Relaxed structures: Fm-3m KBr(110) on Cmce KO(110)

1 cell of KBr(110) on 1 of KO(110), with [1-10] along [1-10]; the film is strained by +3.7% and −1.9% in the plane and −1.9% along its normal. The learned potential PET-MAD placed the film on the substrate, for up to three pairs of terminations. DFT then relaxed up to 6 Å on each side of the interface, with the rest of the substrate held and the rest of the film rigid, and the same atoms of each slab alone.

The interface (8 Br, 24 K and 16 O atoms), relaxed in r2SCAN+rVV10:
48
Lattice="4.8002 0 0 0 6.4235 0 0 0 50.4" pbc="T T F"
K 3.702 5.008 7.41
O 1.308 5.947 7.568
K 4.712 1.607 8.255
O 2.223 0.432 8.353
O 3.852 3.647 9.759
K 1.427 4.822 9.876
O 4.712 2.761 10.632
K 2.344 1.616 10.694
K 3.911 4.818 12.212
O 1.521 5.98 12.222
O 2.404 0.443 13.074
K 0.014 1.606 13.083
O 4.009 3.655 14.62
K 1.599 4.818 14.611
K 2.502 1.606 15.482
O 0.092 2.768 15.472
K 4.086 4.818 17.009
O 1.696 5.98 17.019
O 2.579 0.443 17.871
K 0.189 1.606 17.88
O 4.184 3.655 19.417
K 1.774 4.818 19.408
K 2.68 1.591 20.273
O 0.26 2.766 20.255
K 4.265 4.766 21.862
O 1.887 5.94 21.855
K 0.367 1.562 22.579
O 2.763 0.424 22.674
K 1.94 4.91 24.317
O 4.351 3.702 24.411
O 0.642 2.741 24.792
K 2.949 1.614 25.05
Br 0.431 0.178 27.136
K 0.123 3.468 27.127
K 2.739 0.115 29.379
Br 2.609 3.324 29.37
Br 0.276 0.098 31.654
K 0.276 3.31 31.654
K 2.676 0.098 33.924
Br 2.676 3.31 33.924
Br 0.276 0.098 36.194
K 0.276 3.31 36.194
K 2.676 0.098 38.464
Br 2.676 3.31 38.464
Br 0.274 0.102 40.753
K 0.281 3.311 40.787
K 2.672 0.094 42.904
Br 2.686 3.308 42.968

The strained slab of Fm-3m KBr(110) alone (8 Br and 8 K atoms), relaxed in r2SCAN+rVV10:
16
Lattice="4.8002 0 0 0 6.4235 0 0 0 30.24" pbc="T T F"
Br 0.287 0.115 7.205
K 0.274 3.327 7.282
K 2.685 0.099 9.393
Br 2.679 3.313 9.44
Br 0.283 0.093 11.721
K 0.283 3.305 11.721
K 2.683 0.093 13.991
Br 2.683 3.305 13.991
Br 0.283 0.093 16.261
K 0.283 3.305 16.261
K 2.683 0.093 18.531
Br 2.683 3.305 18.531
Br 0.281 0.097 20.82
K 0.288 3.306 20.854
K 2.679 0.089 22.971
Br 2.693 3.303 23.035
